Relaxed surfaces of RhCuGa2 (Cmme)

Miller indices refer to the conventional cell with roughly a = 5.2 Å, b = 8.1 Å, c = 5.2 Å. A slab's termination, or an adsorbate's site, needn't be the most stable one. Unless it was free, the lattice is the bulk crystal's, which may come from another functional.

A (110) slab (6 Cu, 12 Ga and 6 Rh atoms), relaxed in r2SCAN+rVV10:
24
Lattice="4.7968 0 0 0 5.1445 0 0 0 25.0991" pbc="T T F"
Ga 0.694 2.72 6.931
Ga 3.114 0.961 7.106
Cu 0.715 0.063 7.228
Rh 3.149 3.584 7.342
Cu 2.062 0.024 9.349
Ga 1.973 2.559 9.258
Rh 4.408 1.656 9.366
Ga 4.465 4.274 9.359
Ga 0.953 0.896 11.458
Ga 3.338 2.582 11.457
Rh 0.956 3.514 11.505
Cu 3.35 5.143 11.492
Cu 4.685 0.001 13.607
Rh 2.283 1.63 13.594
Ga 4.697 2.562 13.642
Ga 2.285 4.249 13.641
Ga 3.57 0.87 15.74
Rh 3.627 3.489 15.733
Ga 1.265 2.586 15.841
Cu 1.176 5.121 15.751
Rh 0.089 1.561 17.757
Cu 2.524 5.082 17.871
Ga 0.124 4.184 17.993
Ga 2.544 2.425 18.169

A (111) slab (8 Cu, 16 Ga and 8 Rh atoms), relaxed in r2SCAN+rVV10:
32
Lattice="4.7968 0 0 2.1185 6.7073 0 0 0 27.0357" pbc="T T F"
Ga 0.552 1.289 7.369
Ga 6.156 5.601 7.713
Cu 2.941 1.875 7.838
Rh 3.891 6.138 8.45
Rh 5.244 3.284 8.826
Ga 2.836 4.001 9.081
Cu 4.178 0.672 9.565
Ga 1.74 1.351 10.021
Ga 5.24 5.297 10.477
Ga 4.106 2.745 11.024
Cu 2.839 5.912 11.034
Rh 1.745 3.369 11.648
Rh 3.059 0.564 12.123
Ga 0.656 1.263 12.654
Cu 4.144 4.642 12.713
Ga 1.737 5.313 13.257
Ga 3.06 2.579 13.779
Cu 5.45 3.249 14.323
Ga 4.141 6.628 14.382
Rh 4.416 0.62 14.913
Rh 3.052 4.523 15.387
Cu 1.958 1.98 16.002
Ga 5.488 5.147 16.012
Ga 4.353 2.595 16.558
Ga 3.056 6.541 17.014
Cu 3.297 0.512 17.471
Ga 1.961 3.891 17.954
Rh 4.35 4.608 18.21
Rh 0.906 1.754 18.586
Cu 6.653 6.017 19.197
Ga 3.437 2.291 19.323
Ga 4.245 6.602 19.667

A (221) slab (12 Cu, 24 Ga and 12 Rh atoms), relaxed in r2SCAN+rVV10:
48
Lattice="4.7968 0 0 2.1185 11.1528 0 0 0 26.938" pbc="T T F"
Ga 0.557 0.441 7.41
Cu 2.93 1.255 7.707
Rh 5.235 2.744 8.335
Ga 2.801 3.647 8.263
Ga 6.164 9.353 8.43
Rh 3.899 10.115 8.974
Ga 5.203 5.193 9.061
Cu 2.81 5.881 9.536
Cu 4.158 0.449 9.667
Ga 1.75 1.247 9.942
Rh 5.276 7.436 10.148
Ga 2.858 8.25 10.224
Ga 4.076 2.879 10.497
Rh 1.722 3.645 10.923
Ga 5.234 9.849 11.161
Cu 4.16 5.171 11.503
Cu 2.831 10.638 11.497
Ga 1.734 5.979 11.843
Rh 3.066 1.071 12.161
Ga 4.126 7.556 12.434
Ga 0.654 1.924 12.455
Rh 1.752 8.375 12.828
Ga 3.058 3.525 13.136
Cu 5.45 4.332 13.471
Cu 4.144 9.907 13.467
Ga 6.536 10.713 13.802
Rh 3.044 5.863 14.11
Ga 2.025 1.161 14.483
Ga 5.467 6.682 14.504
Rh 4.41 2.014 14.777
Ga 3.062 8.259 15.095
Cu 1.965 3.601 15.441
Cu 5.434 9.067 15.435
Ga 4.36 4.389 15.777
Rh 3.075 10.593 16.015
Ga 3.4 0.207 16.441
Ga 1.939 5.988 16.714
Rh 4.317 6.802 16.79
Ga 0.928 1.839 16.996
Cu 3.317 2.637 17.271
Cu 1.987 8.357 17.402
Ga 4.391 9.045 17.877
Rh 0.897 4.123 17.964
Ga 3.429 4.885 18.508
Rh 2.24 0.341 18.603
Ga 6.793 10.591 18.675
Cu 4.545 1.83 19.231
Ga 2.121 2.644 19.528

A (100) slab (10 Cu, 20 Ga and 10 Rh atoms), relaxed in r2SCAN+rVV10:
40
Lattice="5.1445 0 0 0 8.145 0 0 0 27.0125" pbc="T T F"
Ga 2.572 0 7.228
Cu 0 0 7.429
Ga 0.923 2.107 8.389
Ga 4.222 6.038 8.389
Rh 3.561 1.921 8.589
Rh 1.583 6.224 8.589
Ga 2.572 4.073 9.344
Cu 0 4.073 9.634
Ga 2.572 0 9.767
Cu 0 0 9.856
Rh 1.643 2.03 11.016
Ga 4.268 2.092 10.995
Ga 0.876 6.054 10.995
Rh 3.501 6.115 11.016
Cu 0 4.073 12.241
Ga 2.572 4.073 12.155
Cu 0 0 12.281
Ga 2.572 0 12.257
Ga 0.899 2.058 13.506
Rh 3.514 2.054 13.506
Rh 1.631 6.091 13.506
Ga 4.246 6.087 13.506
Cu 0 0 14.731
Ga 2.572 0 14.755
Cu 0 4.073 14.771
Ga 2.572 4.073 14.857
Rh 1.643 2.03 15.996
Ga 4.268 2.092 16.017
Ga 0.876 6.054 16.017
Rh 3.501 6.115 15.996
Cu 0 0 17.157
Ga 2.572 0 17.245
Cu 0 4.073 17.378
Ga 2.572 4.073 17.668
Rh 3.561 1.921 18.424
Rh 1.583 6.224 18.424
Ga 0.923 2.107 18.624
Ga 4.222 6.038 18.624
Cu 0 0 19.583
Ga 2.572 0 19.784
